Relaxed structures from a DFT study of gaseous Mo(C6H6)(CO)3; name: (benzene)tricarbonylmolybdenum

They can include metastable forms and fragments. An ion may have rearranged or come apart. Learned potentials proposed many of the starting structures.

The neutral form of Mo(C6H6)(CO)3 (9 C, 6 H, 1 Mo and 3 O atoms, singlet), relaxed in ωB97X-D3(BJ):
19
pbc="F F F"
Mo -0.168 0.619 -0.221
C -1.062 -1.475 0.235
C -0.611 -0.91 1.47
C 0.729 -0.498 1.607
C 1.638 -0.644 0.512
C 1.194 -1.2 -0.703
C -0.167 -1.619 -0.842
H -2.105 -1.777 0.124
H -1.309 -0.781 2.297
H 1.069 -0.05 2.542
H 2.671 -0.306 0.613
H 1.881 -1.295 -1.544
H -0.515 -2.032 -1.79
C -0.171 1.237 -2.107
O -0.162 1.561 -3.211
C 0.71 2.329 0.269
O 1.244 3.302 0.575
C -1.919 1.523 0.01
O -2.947 2.016 0.163

The cation of Mo(C6H6)(CO)3 (9 C, 6 H, 1 Mo and 3 O atoms, charge +1, doublet), relaxed in ωB97X-D3(BJ):
19
pbc="F F F"
Mo 0.624 -0.351 0.067
C -0.603 1.108 -1.386
C -1.401 -0.006 -1.081
C -1.719 -0.31 0.284
C -1.233 0.507 1.317
C -0.336 1.563 1.015
C -0.02 1.863 -0.337
H -0.374 1.35 -2.426
H -1.805 -0.625 -1.885
H -2.364 -1.159 0.516
H -1.489 0.287 2.356
H 0.093 2.161 1.822
H 0.651 2.693 -0.57
C 0.497 -2.319 -0.403
O 0.403 -3.418 -0.669
C 2.256 -0.411 -1.15
O 3.147 -0.437 -1.852
C 1.582 -1.053 1.723
O 2.091 -1.442 2.659

The anion of Mo(C6H6)(CO)3 (9 C, 6 H, 1 Mo and 3 O atoms, charge -1, doublet), relaxed in ωB97X-D3(BJ):
19
pbc="F F F"
Mo -0.417 0.651 -0.071
C -0.641 -1.658 0.422
C -0.002 -0.993 1.53
C 1.261 -0.345 1.275
C 1.845 -0.378 0.007
C 1.316 -1.227 -1.047
C -0.048 -1.685 -0.843
H -1.641 -2.077 0.559
H -0.446 -0.997 2.526
H 1.725 0.247 2.068
H 2.771 0.178 -0.16
H 1.698 -1.12 -2.064
H -0.594 -2.146 -1.67
C -0.268 1.576 -1.788
O -0.166 2.114 -2.817
C -0.31 2.357 0.835
O -0.276 3.379 1.404
C -2.327 0.962 -0.093
O -3.479 1.164 -0.074
